Relaxed structures from a DFT study of As on Zr's site in HfZrO4 (P21)

They can include metastable forms and reference structures, such as a clean host or a free molecule. Learned potentials proposed many of the starting structures, and made any amorphous part.

A periodic cell (AsHf16O64Zr15, charge +1), relaxed in r2SCAN:
96
Lattice="-0.0046 0 10.5321 10.0993 0 5.2652 -0.0023 10.1551 5.266" pbc="T T T"
O 2.164 0.794 1.925
As 1.3 2.385 2.253
O 2.592 3.152 3.263
O 0.286 1.536 3.617
O 5.236 1.243 3.83
O 0.175 6.394 3.869
O 2.88 0.697 4.545
O 7.893 0.721 4.518
O 2.821 5.823 4.553
Hf 3.808 2.486 5.101
Hf 1.159 5.097 5.482
O 2.204 3.304 5.982
O 7.302 3.337 5.984
O 2.236 8.423 5.991
O 4.857 1.266 6.436
O 10.033 1.351 6.394
O 4.848 6.337 6.45
O 4.862 3.796 6.677
O 7.264 0.769 7.118
O 2.204 0.727 7.168
O 2.159 5.838 7.216
O 7.187 5.764 7.184
Zr 6.229 2.567 7.726
Zr 6.262 7.574 7.739
Zr 1.166 7.652 7.735
Zr 1.197 2.524 7.754
Zr 8.951 0.079 8.016
Zr 3.846 5.08 8.064
Zr 8.93 5.05 8.138
Zr 3.906 10.115 8.052
O 7.891 3.254 8.628
O 2.882 8.322 8.619
O 7.938 8.358 8.6
O 2.849 3.276 8.667
O 0.148 1.255 9.047
O 5.257 1.259 9.111
O 5.189 6.34 9.121
O 0.192 6.375 9.151
O 5.234 3.803 9.335
O 5.236 8.87 9.335
O 0.205 8.986 9.305
O 0.092 3.809 9.497
O 10.032 3.999 9.626
O 2.859 0.737 9.802
O 7.969 0.734 9.782
O 7.83 5.907 9.809
O 2.835 5.779 9.871
Hf 3.911 2.507 10.345
Hf 8.898 2.565 10.394
Hf 3.873 7.589 10.367
Hf 8.92 7.634 10.354
Hf 6.212 5.09 10.697
Hf 1.24 10.126 10.702
Hf 6.214 10.133 10.69
Hf 1.172 5.042 10.758
O 7.233 3.318 11.246
O 2.217 8.364 11.242
O 7.255 8.376 11.241
O 2.154 3.115 11.265
O 9.962 1.25 11.627
O 4.868 1.239 11.706
O 4.847 6.335 11.743
O 9.88 6.374 11.751
O 4.805 3.787 11.932
O 4.889 8.873 11.944
O 9.926 8.941 11.902
O 9.935 3.79 12.117
O 0.116 3.746 12.297
O 7.249 0.775 12.394
O 2.172 5.814 12.445
O 7.204 5.785 12.452
Zr 6.191 2.548 12.983
Zr 1.18 7.601 13.013
Zr 6.267 7.609 13.017
Zr 3.829 5.09 13.319
Zr 3.889 10.137 13.318
Zr 8.903 5.099 13.374
O 7.846 3.283 13.906
O 2.877 8.336 13.887
O 7.966 8.368 13.864
O 5.204 6.328 14.381
O 5.079 3.779 14.596
O 0.195 8.9 14.573
O 5.253 8.871 14.606
O 7.846 5.885 15.087
Hf 8.838 2.467 15.577
Hf 3.877 7.606 15.628
Hf 8.941 7.629 15.613
Hf 1.185 10.139 15.888
Hf 6.269 10.136 15.948
Hf 6.196 5.073 15.964
O 7.291 8.386 16.512
O 9.867 6.27 16.994
O 9.941 8.848 17.183
O 4.91 8.866 17.206
Zr 8.911 10.135 18.52

A periodic cell (AsHf16O64Zr15, charge -1), relaxed in r2SCAN:
96
Lattice="-0.0046 0 10.5321 10.0993 0 5.2652 -0.0023 10.1551 5.266" pbc="T T T"
O 2.2 0.788 1.91
As 1.508 2.487 2.348
O 2.99 3.141 3.257
O 5.253 1.269 3.866
O 0.187 6.395 3.855
O 0.155 1.234 3.973
O 0.043 3.93 4.183
O 2.871 0.712 4.569
O 7.886 0.729 4.551
O 2.846 5.798 4.555
Hf 3.872 2.524 5.104
Hf 1.142 0.041 5.427
Hf 6.236 0.004 5.448
Hf 1.143 5.091 5.428
O 7.173 3.227 5.928
O 2.187 3.275 5.929
O 2.206 8.391 5.977
O 9.852 1.232 6.421
O 4.837 1.262 6.463
O 4.85 6.345 6.455
O 4.837 3.807 6.67
O 2.148 0.716 7.182
O 7.194 0.699 7.195
O 2.15 5.8 7.19
O 7.197 5.761 7.188
Zr 6.229 2.542 7.721
Zr 1.173 2.563 7.738
Zr 1.174 7.629 7.735
Zr 6.25 7.597 7.739
Zr 3.844 0.001 8.06
Zr 8.962 0.072 8.069
Zr 8.955 5.045 8.055
Zr 3.849 5.088 8.066
Zr 3.908 10.152 8.093
O 2.895 3.25 8.617
O 7.921 3.233 8.588
O 2.89 8.332 8.604
O 7.942 8.342 8.593
O 0.176 1.293 9.133
O 5.204 1.271 9.123
O 0.161 6.348 9.13
O 5.204 6.349 9.121
O 0.224 3.813 9.293
O 5.249 3.815 9.326
O 0.207 8.877 9.319
O 5.243 8.884 9.346
O 2.826 0.749 9.826
O 7.854 0.752 9.82
O 2.823 5.814 9.834
O 7.86 5.875 9.812
Hf 3.902 2.53 10.337
Hf 8.943 2.547 10.349
Hf 8.916 7.627 10.347
Hf 3.854 7.614 10.365
Hf 1.129 0.023 10.691
Hf 1.103 5.091 10.714
Hf 6.227 5.089 10.691
O 2.188 3.252 11.245
O 7.254 3.306 11.237
O 2.193 8.36 11.231
O 7.244 8.356 11.229
O 4.851 1.273 11.729
O 4.841 6.349 11.727
O 9.883 6.362 11.727
O 9.879 1.305 11.779
O 4.861 3.816 11.914
O 4.862 8.881 11.95
O 9.927 8.89 11.94
O 9.928 3.824 11.976
O 7.191 0.726 12.447
O 2.136 5.772 12.456
O 7.192 5.793 12.456
Zr 6.23 2.564 12.994
Zr 6.241 7.637 13.008
Zr 1.16 7.654 12.984
Zr 8.901 0.044 13.333
Zr 3.862 5.102 13.308
Zr 8.907 5.087 13.324
O 7.93 3.264 13.882
O 2.881 8.317 13.879
O 7.938 8.349 13.87
O 5.218 6.356 14.383
O 5.215 3.822 14.59
O 0.184 8.919 14.588
O 5.224 8.889 14.613
O 7.878 5.836 15.096
Hf 3.86 7.611 15.632
Hf 8.915 7.64 15.613
Hf 8.936 2.569 15.653
Hf 6.215 5.066 15.968
Hf 6.218 10.152 15.966
O 7.24 8.357 16.497
O 9.725 3.942 17.019
O 9.916 6.428 16.998
O 4.87 8.876 17.222
O 9.902 8.933 17.184

A periodic cell (AsHf16O64Zr15, atomic moments summing to 0.9 μB), relaxed in r2SCAN:
96
Lattice="-0.0046 0 10.5321 10.0993 0 5.2652 -0.0023 10.1551 5.266" pbc="T T T"
O 2.189 0.766 1.932
As 1.45 2.378 2.317
O 2.842 3.112 3.264
O 0.245 1.331 3.862
O 5.263 1.266 3.867
O 0.177 6.397 3.857
O 0.05 3.934 4.179
O 2.834 5.805 4.549
O 2.89 0.694 4.573
O 7.921 0.732 4.575
Hf 3.85 2.507 5.116
Hf 1.174 0.034 5.427
Hf 6.244 0.004 5.445
Hf 1.138 5.101 5.43
O 7.187 3.251 5.93
O 2.186 3.285 5.95
O 2.213 8.4 5.976
O 4.847 1.265 6.465
O 9.951 1.293 6.451
O 4.845 6.342 6.452
O 4.833 3.805 6.674
O 2.163 0.726 7.184
O 7.216 0.718 7.187
O 2.144 5.809 7.194
O 7.19 5.756 7.18
Zr 1.168 2.569 7.734
Zr 6.226 2.559 7.721
Zr 1.174 7.64 7.729
Zr 6.254 7.585 7.735
Zr 8.953 0.07 8.055
Zr 3.839 5.089 8.07
Zr 8.949 5.054 8.061
Zr 3.935 10.133 8.094
O 7.915 3.24 8.597
O 2.893 8.322 8.605
O 7.939 8.352 8.592
O 2.871 3.254 8.652
O 0.177 1.293 9.12
O 5.226 1.275 9.133
O 5.197 6.348 9.124
O 0.168 6.369 9.136
O 0.192 3.826 9.313
O 5.24 3.812 9.327
O 0.202 8.925 9.315
O 5.247 8.883 9.344
O 2.848 0.732 9.833
O 7.926 0.738 9.824
O 7.851 5.876 9.811
O 2.824 5.793 9.853
Hf 3.904 2.519 10.343
Hf 8.91 7.631 10.343
Hf 8.936 2.575 10.351
Hf 3.854 7.609 10.366
Hf 1.148 0.002 10.654
Hf 1.1 5.09 10.721
Hf 6.216 5.091 10.69
O 7.239 3.303 11.232
O 2.193 8.365 11.229
O 7.242 8.358 11.232
O 2.13 3.174 11.279
O 4.855 1.262 11.734
O 9.905 1.301 11.729
O 4.831 6.346 11.737
O 9.88 6.376 11.731
O 4.825 3.805 11.918
O 4.869 8.882 11.945
O 9.921 8.917 11.921
O 9.912 3.827 11.98
O 7.205 0.739 12.445
O 2.126 5.771 12.452
O 7.185 5.79 12.452
Zr 6.22 2.566 12.99
Zr 1.162 7.645 12.985
Zr 6.241 7.633 13.01
Zr 8.907 0.037 13.317
Zr 3.841 5.106 13.307
Zr 8.9 5.104 13.332
Zr 3.858 10.152 13.325
O 7.906 3.277 13.891
O 2.883 8.318 13.874
O 7.947 8.355 13.863
O 5.211 6.347 14.38
O 5.14 3.808 14.584
O 0.189 8.916 14.577
O 5.237 8.889 14.612
O 7.87 5.847 15.094
Hf 8.927 2.576 15.644
Hf 3.868 7.612 15.629
Hf 8.921 7.65 15.612
Hf 6.202 5.066 15.96
Hf 6.241 10.151 15.966
O 7.253 8.367 16.499
O 9.898 6.406 16.995
O 9.795 3.887 17.097
O 4.887 8.874 17.216
O 9.913 8.927 17.183

A periodic cell (AsHf32O128Zr31, charge +1), relaxed in r2SCAN:
192
Lattice="10.1016 -10.1551 -0.0009 -10.1016 -10.1551 0.0009 -10.097 0 -10.5312" pbc="T T T"
Hf -19.021 -10.163 -10.449
Hf -13.96 -10.168 -10.366
Hf -8.928 -10.152 -10.365
Hf -3.898 -10.162 -10.364
Hf -13.987 -5.069 -10.361
Hf -8.936 -5.059 -10.351
Hf -8.925 -15.267 -10.318
Hf -13.977 -15.206 -10.348
O -7.948 -17.194 -9.808
O -12.943 -11.955 -9.834
O -7.898 -11.935 -9.836
O -2.854 -11.941 -9.833
O -12.975 -6.869 -9.826
O -7.889 -6.847 -9.816
O -2.77 -6.807 -9.809
O -7.874 -1.73 -9.814
O -10.172 -18.951 -9.402
O -10.324 -14.039 -9.341
O -5.253 -13.962 -9.321
O -15.345 -8.9 -9.344
O -10.293 -8.878 -9.344
O -5.239 -8.878 -9.337
O -10.304 -3.768 -9.324
O -5.255 -3.799 -9.333
O -0.179 -11.36 -9.16
O -5.283 -16.512 -9.133
O -15.313 -11.431 -9.121
O -10.29 -11.44 -9.134
O -5.223 -11.417 -9.123
O -10.296 -6.327 -9.098
O -5.217 -6.338 -9.128
O -9.979 -16.557 -8.78
O -2.841 -9.389 -8.668
O -7.946 -19.501 -8.609
O -12.999 -14.519 -8.601
O -7.925 -14.479 -8.635
O -2.901 -14.519 -8.611
O -12.989 -9.422 -8.623
O -7.944 -9.436 -8.613
O -7.956 -4.33 -8.601
As -8.805 -17.914 -8.281
Zr -13.943 -12.707 -8.054
Zr -8.92 -12.672 -8.062
Zr -3.847 -12.678 -8.051
Zr -13.982 -7.606 -8.072
Zr -8.921 -7.591 -8.065
Zr -3.87 -7.583 -8.061
Zr -8.931 -2.492 -8.073
Zr -6.268 -15.203 -7.757
Zr -1.148 -10.06 -7.776
Zr -11.268 -15.246 -7.659
Zr -16.303 -10.168 -7.738
Zr -11.282 -10.129 -7.739
Zr -6.234 -10.137 -7.737
Zr -6.252 -5.059 -7.735
Zr -11.293 -5.035 -7.718
O -7.524 -17.144 -7.278
O -7.212 -11.97 -7.192
O -12.265 -11.939 -7.185
O -2.137 -11.935 -7.21
O -12.313 -6.857 -7.171
O -7.218 -6.895 -7.182
O -2.209 -6.889 -7.166
O -7.223 -1.811 -7.185
O 0.281 -8.599 -6.92
O -4.884 -13.97 -6.687
O -9.921 -13.896 -6.675
O -14.984 -8.889 -6.692
O -4.839 -8.879 -6.679
O -9.931 -8.848 -6.68
O -4.902 -3.795 -6.673
O -9.927 -3.742 -6.662
O -5.023 -16.517 -6.48
O -14.964 -11.416 -6.465
O -9.903 -11.38 -6.476
O -4.847 -11.419 -6.467
O 0.201 -11.3 -6.488
O -4.873 -6.33 -6.455
O -9.934 -6.307 -6.446
O -0.056 -6.143 -6.197
O -7.266 -14.492 -5.984
O -2.23 -14.44 -5.972
O -12.316 -9.385 -5.982
O -7.244 -9.397 -5.977
O -2.125 -9.41 -6.004
O 2.869 -9.45 -5.977
O -7.271 -4.324 -5.962
O -2.256 -4.249 -5.978
Hf -1.166 -12.645 -5.451
Hf -6.301 -17.809 -5.434
Hf -11.275 -12.667 -5.444
Hf -6.226 -12.689 -5.445
Hf -11.293 -7.598 -5.438
Hf -6.227 -7.603 -5.431
Hf -1.186 -7.572 -5.402
Hf -6.228 -2.535 -5.437
Hf -8.936 -15.209 -5.064
Hf -3.907 -15.237 -5.117
Hf 1.229 -10.169 -5.073
Hf -13.982 -10.143 -5.104
Hf -8.923 -10.135 -5.11
Hf -3.845 -10.141 -5.118
Hf -8.938 -5.058 -5.082
Hf -3.889 -5.052 -5.097
O -2.882 -17.019 -4.589
O 2.197 -11.952 -4.555
O -7.89 -11.936 -4.566
O -2.831 -11.924 -4.565
O -7.904 -6.864 -4.558
O 2.187 -6.862 -4.563
O -2.843 -1.76 -4.554
O -2.848 -6.826 -4.548
O -5.247 -13.951 -4.08
O -0.215 -13.947 -4.065
O -10.304 -8.874 -4.095
O -5.226 -8.877 -4.085
O -0.143 -8.879 -4.142
O 4.83 -8.864 -4.088
O -5.258 -3.794 -4.066
O -0.215 -3.791 -4.059
O -5.256 -16.486 -3.862
O -10.271 -11.413 -3.88
O -5.209 -11.413 -3.874
O -0.17 -11.416 -3.866
O 4.864 -11.411 -3.866
O -5.249 -6.338 -3.851
O -0.185 -16.493 -3.83
O -0.163 -6.352 -3.724
O -2.914 -19.58 -3.358
O -2.912 -14.537 -3.36
O -7.933 -9.421 -3.357
O -2.859 -9.406 -3.382
O -7.937 -14.498 -3.32
O 2.146 -14.523 -3.332
O 2.18 -9.443 -3.339
O -2.909 -4.357 -3.336
Zr -3.907 -17.745 -2.818
Zr -8.918 -12.684 -2.802
Zr -3.861 -12.69 -2.807
Zr 1.168 -12.694 -2.78
Zr -8.923 -7.61 -2.803
Zr -3.867 -7.588 -2.803
Zr 1.187 -7.606 -2.765
Zr -3.878 -2.53 -2.801
Zr -6.236 -15.21 -2.459
Zr -1.206 -15.217 -2.461
Zr -11.307 -10.163 -2.527
Zr -6.223 -10.154 -2.497
Zr -1.185 -10.15 -2.483
Zr 3.87 -10.156 -2.457
Zr -6.248 -5.065 -2.459
Zr -1.194 -5.061 -2.45
O -2.182 -17.076 -1.952
O -7.216 -11.97 -1.918
O -2.153 -11.981 -1.928
O 2.889 -11.999 -1.917
O -7.25 -6.888 -1.877
O -2.18 -6.894 -1.898
O 2.892 -6.886 -1.909
O -2.166 -1.832 -1.932
O -9.941 -8.908 -1.468
O 0.184 -13.979 -1.394
O -4.879 -13.948 -1.405
O -4.873 -8.879 -1.419
O 0.162 -8.886 -1.424
O 5.228 -8.882 -1.408
O -4.892 -3.804 -1.399
O 0.173 -3.801 -1.394
O -4.85 -16.493 -1.188
O -9.914 -11.426 -1.223
O -4.853 -11.416 -1.207
O 0.194 -11.425 -1.201
O 5.234 -11.426 -1.193
O -4.863 -6.342 -1.203
O 0.121 -16.513 -1.094
O 0.182 -6.346 -1.142
O -2.229 -14.467 -0.724
O 2.836 -14.526 -0.669
O -7.24 -9.426 -0.722
O -2.21 -9.415 -0.717
O 2.835 -9.395 -0.705
O 7.895 -9.436 -0.726
O -2.222 -4.317 -0.686
O 2.837 -4.312 -0.686
Hf -1.251 -17.834 -0.233
Hf -6.22 -12.683 -0.17
Hf -1.171 -12.706 -0.169
Hf 3.863 -12.701 -0.159
Hf -6.193 -7.644 -0.192
Hf -1.194 -7.61 -0.162
Hf 3.872 -7.602 -0.165
Hf -1.191 -2.526 -0.176

A periodic cell (AsHf32O128Zr31, charge -1), relaxed in r2SCAN:
192
Lattice="10.1016 -10.1551 -0.0009 -10.1016 -10.1551 0.0009 -10.097 0 -10.5312" pbc="T T T"
Hf -13.956 -15.244 -10.358
Hf -8.982 -15.213 -10.36
Hf -13.956 -10.158 -10.35
Hf -19.058 -10.13 -10.376
Hf -8.924 -10.134 -10.359
Hf -3.863 -10.145 -10.358
Hf -13.97 -5.061 -10.364
Hf -8.918 -5.066 -10.358
O -2.916 -6.94 -9.876
O -7.891 -17.056 -9.814
O -2.845 -11.959 -9.841
O -12.929 -11.946 -9.828
O -7.885 -11.93 -9.832
O -12.939 -6.856 -9.823
O -7.893 -6.867 -9.829
O -7.863 -1.734 -9.802
O -0.25 -8.936 -9.396
O -10.472 -16.355 -9.342
O -5.244 -13.953 -9.331
O -10.253 -13.877 -9.335
O -15.325 -8.879 -9.333
O -10.288 -8.855 -9.324
O -5.26 -8.889 -9.341
O -10.286 -3.796 -9.333
O -5.229 -3.807 -9.342
O -5.216 -16.486 -9.154
O -15.294 -11.428 -9.104
O -10.272 -11.377 -9.131
O -5.222 -11.423 -9.12
O -0.156 -11.423 -9.118
O -10.274 -6.329 -9.114
O -5.243 -6.344 -9.126
O -7.879 -19.487 -8.626
O -12.979 -14.546 -8.614
O -7.942 -14.54 -8.615
O -2.889 -14.516 -8.609
O -2.9 -9.467 -8.608
O -12.977 -9.422 -8.611
O -7.944 -9.437 -8.607
O -7.933 -4.355 -8.611
As -8.544 -17.804 -8.195
Zr -13.929 -12.719 -8.054
Zr -8.924 -12.662 -8.066
Zr -3.842 -12.662 -8.059
Zr -13.966 -7.593 -8.067
Zr -8.911 -7.593 -8.059
Zr -3.858 -7.624 -8.075
Zr -8.911 -2.52 -8.057
Zr -6.216 -15.197 -7.758
Zr -11.231 -15.281 -7.739
Zr -16.282 -10.16 -7.709
Zr -11.272 -10.118 -7.731
Zr -6.235 -10.149 -7.74
Zr -1.126 -10.08 -7.726
Zr -11.282 -5.06 -7.734
Zr -6.226 -5.067 -7.738
O -7.074 -17.181 -7.292
O -7.196 -11.996 -7.192
O -2.141 -11.971 -7.194
O -12.252 -11.945 -7.193
O -12.259 -6.897 -7.186
O -7.21 -6.895 -7.182
O -2.167 -6.926 -7.209
O -7.196 -1.81 -7.189
O -4.86 -13.952 -6.679
O -9.907 -13.921 -6.678
O -14.933 -8.892 -6.666
O -9.912 -8.863 -6.666
O -4.894 -8.88 -6.678
O -9.922 -3.807 -6.673
O -4.887 -3.802 -6.679
O -4.86 -16.492 -6.465
O -14.941 -11.424 -6.453
O -9.897 -11.396 -6.471
O -4.856 -11.419 -6.458
O 0.224 -11.438 -6.477
O 0.154 -8.93 -6.54
O -9.902 -6.333 -6.469
O -4.854 -6.337 -6.461
O 0.039 -6.22 -6.32
O -7.24 -14.523 -5.982
O -2.202 -14.481 -5.97
O -12.289 -9.401 -5.961
O -7.26 -9.409 -5.969
O -2.25 -9.398 -5.982
O 2.887 -9.443 -5.961
O -7.261 -4.32 -5.971
O -2.243 -4.265 -5.989
Hf -11.273 -12.687 -5.452
Hf -1.171 -12.675 -5.451
Hf -6.218 -17.789 -5.422
Hf -6.223 -12.699 -5.441
Hf -11.269 -7.601 -5.435
Hf -6.219 -7.609 -5.438
Hf -1.145 -7.62 -5.44
Hf -6.228 -2.531 -5.433
Hf -8.942 -15.219 -5.091
Hf -3.876 -15.228 -5.099
Hf -13.961 -10.148 -5.09
Hf -8.927 -10.144 -5.092
Hf -3.879 -10.15 -5.099
Hf 1.153 -10.118 -5.106
Hf -8.93 -5.063 -5.102
Hf -3.867 -5.065 -5.101
O -2.849 -17.022 -4.57
O -7.897 -11.955 -4.572
O -2.85 -11.95 -4.571
O 2.202 -11.96 -4.564
O -7.897 -6.863 -4.566
O 2.205 -6.88 -4.603
O -2.833 -6.845 -4.555
O -2.835 -1.778 -4.556
O -5.241 -13.958 -4.075
O -0.192 -13.943 -4.073
O -10.291 -8.866 -4.069
O -5.246 -8.875 -4.069
O 4.867 -8.876 -4.068
O -5.243 -3.795 -4.07
O -0.207 -3.794 -4.067
O -0.212 -8.862 -4
O -5.227 -16.494 -3.855
O -0.189 -16.486 -3.888
O -10.271 -11.41 -3.859
O -5.239 -11.426 -3.852
O -0.184 -11.401 -3.876
O 4.876 -11.413 -3.858
O -5.236 -6.34 -3.864
O -0.138 -6.333 -3.782
O -2.886 -19.582 -3.354
O 2.166 -9.431 -3.352
O -7.934 -14.503 -3.335
O -2.891 -14.518 -3.349
O 2.155 -14.523 -3.346
O -7.937 -9.447 -3.345
O -2.9 -9.445 -3.338
O -2.893 -4.365 -3.335
Zr -3.858 -17.75 -2.79
Zr -8.914 -12.677 -2.8
Zr -3.861 -12.679 -2.8
Zr 1.185 -12.669 -2.816
Zr -8.917 -7.591 -2.809
Zr -3.854 -7.592 -2.817
Zr 1.191 -7.601 -2.774
Zr -3.862 -2.526 -2.798
Zr -6.227 -15.208 -2.466
Zr -1.178 -15.213 -2.478
Zr -11.292 -10.137 -2.465
Zr -6.236 -10.143 -2.463
Zr -1.179 -10.123 -2.464
Zr 3.867 -10.141 -2.468
Zr -6.239 -5.064 -2.464
Zr -1.177 -5.062 -2.463
O -2.15 -17.036 -1.931
O -7.212 -11.976 -1.911
O -2.157 -11.971 -1.93
O 2.894 -11.983 -1.925
O -7.189 -6.912 -1.915
O -2.153 -6.906 -1.913
O 2.895 -6.881 -1.919
O -2.147 -1.838 -1.928
O 0.178 -13.95 -1.406
O -4.869 -13.949 -1.411
O -9.923 -8.874 -1.424
O -4.863 -8.875 -1.402
O 0.19 -8.868 -1.38
O 5.223 -8.87 -1.414
O -4.868 -3.801 -1.402
O 0.188 -3.794 -1.404
O 0.25 -16.495 -1.273
O -4.86 -16.486 -1.205
O -9.905 -11.408 -1.191
O -4.855 -11.412 -1.185
O 0.204 -11.405 -1.209
O 5.245 -11.415 -1.197
O -4.831 -6.335 -1.212
O 0.193 -6.332 -1.166
O -2.201 -14.471 -0.709
O 2.847 -14.496 -0.703
O -7.256 -9.396 -0.706
O -2.194 -9.405 -0.693
O 2.844 -9.396 -0.71
O 7.876 -9.426 -0.738
O -2.193 -4.329 -0.691
O 2.848 -4.313 -0.693
Hf -1.151 -17.745 -0.159
Hf -6.218 -12.682 -0.157
Hf -1.165 -12.673 -0.179
Hf 3.872 -12.691 -0.172
Hf -6.179 -7.623 -0.202
Hf -1.171 -7.598 -0.159
Hf 3.886 -7.605 -0.169
Hf -1.17 -2.53 -0.166

A periodic cell (AsHf32O128Zr31, atomic moments summing to 0.9 μB), relaxed in r2SCAN:
192
Lattice="10.1016 -10.1551 -0.0009 -10.1016 -10.1551 0.0009 -10.097 0 -10.5312" pbc="T T T"
Hf -13.968 -15.236 -10.358
Hf -19.044 -10.16 -10.413
Hf -13.96 -10.162 -10.358
Hf -3.864 -10.152 -10.361
Hf -8.926 -10.142 -10.36
Hf -13.981 -5.072 -10.363
Hf -8.926 -5.068 -10.358
Hf -8.991 -15.227 -10.346
O -2.887 -6.906 -9.861
O -7.959 -17.147 -9.779
O -12.938 -11.951 -9.832
O -2.85 -11.962 -9.834
O -7.895 -11.942 -9.835
O -12.96 -6.871 -9.827
O -7.897 -6.868 -9.83
O -7.874 -1.754 -9.815
O -10.241 -19.025 -9.353
O -5.255 -13.964 -9.323
O -10.282 -13.91 -9.332
O -15.338 -8.895 -9.325
O -10.292 -8.865 -9.331
O -5.245 -8.889 -9.335
O -10.295 -3.789 -9.329
O -5.24 -3.808 -9.337
O -10.399 -16.418 -9.247
O -5.261 -16.506 -9.146
O -15.301 -11.437 -9.114
O -10.279 -11.395 -9.132
O -5.222 -11.426 -9.122
O -0.169 -11.401 -9.138
O -10.288 -6.331 -9.119
O -5.241 -6.344 -9.128
O -7.903 -19.542 -8.596
O -12.984 -14.545 -8.61
O -7.957 -14.544 -8.616
O -2.9 -14.528 -8.611
O -12.987 -9.432 -8.61
O -7.94 -9.443 -8.607
O -2.874 -9.446 -8.616
O -7.942 -4.356 -8.607
As -8.632 -17.941 -8.213
Zr -13.934 -12.722 -8.058
Zr -8.924 -12.666 -8.067
Zr -3.849 -12.675 -8.056
Zr -13.976 -7.601 -8.068
Zr -8.915 -7.597 -8.065
Zr -3.865 -7.607 -8.072
Zr -8.914 -2.517 -8.066
Zr -6.247 -15.207 -7.756
Zr -11.24 -15.265 -7.73
Zr -16.258 -10.18 -7.7
Zr -11.276 -10.13 -7.732
Zr -6.228 -10.148 -7.735
Zr -1.14 -10.09 -7.74
Zr -11.287 -5.053 -7.73
Zr -6.232 -5.069 -7.733
O -7.247 -17.211 -7.27
O -12.252 -11.962 -7.191
O -7.2 -11.995 -7.195
O -2.139 -11.966 -7.201
O -12.28 -6.89 -7.18
O -7.211 -6.904 -7.182
O -2.172 -6.923 -7.198
O -7.198 -1.827 -7.189
O -4.873 -13.967 -6.681
O -9.912 -13.92 -6.674
O -14.94 -8.893 -6.66
O -9.918 -8.862 -6.668
O -4.858 -8.887 -6.671
O 0.259 -8.833 -6.671
O -9.922 -3.787 -6.669
O -4.882 -3.805 -6.672
O -4.937 -16.51 -6.475
O -14.94 -11.428 -6.454
O -9.899 -11.397 -6.47
O -4.848 -11.425 -6.46
O 0.21 -11.394 -6.477
O -9.912 -6.328 -6.467
O -4.858 -6.34 -6.46
O 0.06 -6.228 -6.346
O -7.252 -14.52 -5.982
O -2.214 -14.474 -5.971
O 2.899 -9.468 -5.953
O -12.293 -9.407 -5.96
O -7.248 -9.412 -5.967
O -2.164 -9.421 -5.975
O -7.259 -4.33 -5.965
O -2.23 -4.289 -5.978
Hf -6.245 -17.808 -5.414
Hf -11.274 -12.685 -5.446
Hf -6.224 -12.699 -5.444
Hf -1.17 -12.671 -5.449
Hf -11.276 -7.604 -5.434
Hf -6.217 -7.613 -5.435
Hf -1.15 -7.591 -5.442
Hf -6.225 -2.54 -5.427
Hf -8.948 -15.219 -5.096
Hf -3.892 -15.239 -5.107
Hf -13.961 -10.154 -5.083
Hf -8.925 -10.146 -5.095
Hf -3.859 -10.149 -5.106
Hf 1.183 -10.133 -5.101
Hf -8.932 -5.067 -5.096
Hf -3.87 -5.069 -5.101
O -2.865 -17.029 -4.577
O -7.895 -11.954 -4.572
O 2.201 -11.957 -4.566
O -2.845 -11.947 -4.57
O -7.895 -6.867 -4.558
O -2.838 -6.858 -4.562
O 2.193 -6.882 -4.589
O -2.842 -1.786 -4.555
O -5.246 -13.96 -4.078
O -0.201 -13.948 -4.07
O -10.294 -8.872 -4.068
O -5.237 -8.882 -4.07
O -0.188 -8.871 -4.066
O 4.859 -8.88 -4.062
O -5.248 -3.804 -4.063
O -0.207 -3.796 -4.065
O -5.238 -16.499 -3.86
O -0.192 -16.49 -3.878
O -10.274 -11.413 -3.863
O -5.225 -11.423 -3.864
O -0.177 -11.408 -3.874
O 4.873 -11.419 -3.858
O -5.239 -6.345 -3.854
O -0.163 -6.34 -3.805
O -2.903 -14.53 -3.356
O -2.893 -19.59 -3.339
O -7.941 -14.517 -3.335
O 2.149 -14.526 -3.338
O -7.937 -9.443 -3.341
O -2.889 -9.442 -3.35
O 2.17 -9.441 -3.346
O -2.9 -4.369 -3.335
Zr -3.869 -17.749 -2.79
Zr -8.915 -12.688 -2.807
Zr -3.863 -12.687 -2.803
Zr 1.181 -12.678 -2.806
Zr -8.924 -7.596 -2.809
Zr -3.857 -7.599 -2.813
Zr 1.186 -7.604 -2.786
Zr -3.87 -2.531 -2.794
Zr -6.235 -15.217 -2.467
Zr -1.189 -15.217 -2.476
Zr -6.229 -10.152 -2.475
Zr 3.871 -10.151 -2.46
Zr -11.292 -10.141 -2.47
Zr -1.177 -10.136 -2.477
Zr -6.247 -5.069 -2.455
Zr -1.185 -5.066 -2.464
O -2.154 -17.053 -1.927
O -7.211 -11.983 -1.919
O -2.155 -11.978 -1.933
O 2.893 -11.997 -1.922
O -7.218 -6.914 -1.883
O -2.16 -6.906 -1.913
O 2.894 -6.899 -1.921
O -2.157 -1.831 -1.923
O -4.873 -13.954 -1.41
O 0.176 -13.956 -1.401
O -9.917 -8.882 -1.417
O -4.869 -8.878 -1.4
O 0.18 -8.875 -1.401
O 5.236 -8.881 -1.404
O -4.88 -3.808 -1.397
O 0.178 -3.8 -1.401
O -4.86 -16.492 -1.202
O 0.216 -16.497 -1.241
O -9.907 -11.422 -1.208
O -4.853 -11.418 -1.196
O 0.199 -11.412 -1.206
O 5.244 -11.423 -1.192
O -4.846 -6.346 -1.206
O 0.191 -6.337 -1.178
O -2.205 -14.48 -0.71
O 2.839 -14.523 -0.68
O -7.244 -9.426 -0.694
O -2.199 -9.412 -0.702
O 2.847 -9.407 -0.703
O 7.914 -9.425 -0.696
O -2.208 -4.331 -0.693
O 2.844 -4.323 -0.695
Hf -1.159 -17.742 -0.159
Hf -6.217 -12.69 -0.166
Hf -1.172 -12.68 -0.178
Hf 3.868 -12.7 -0.167
Hf -6.189 -7.64 -0.192
Hf -1.178 -7.606 -0.165
Hf 3.88 -7.61 -0.167
Hf -1.181 -2.533 -0.169
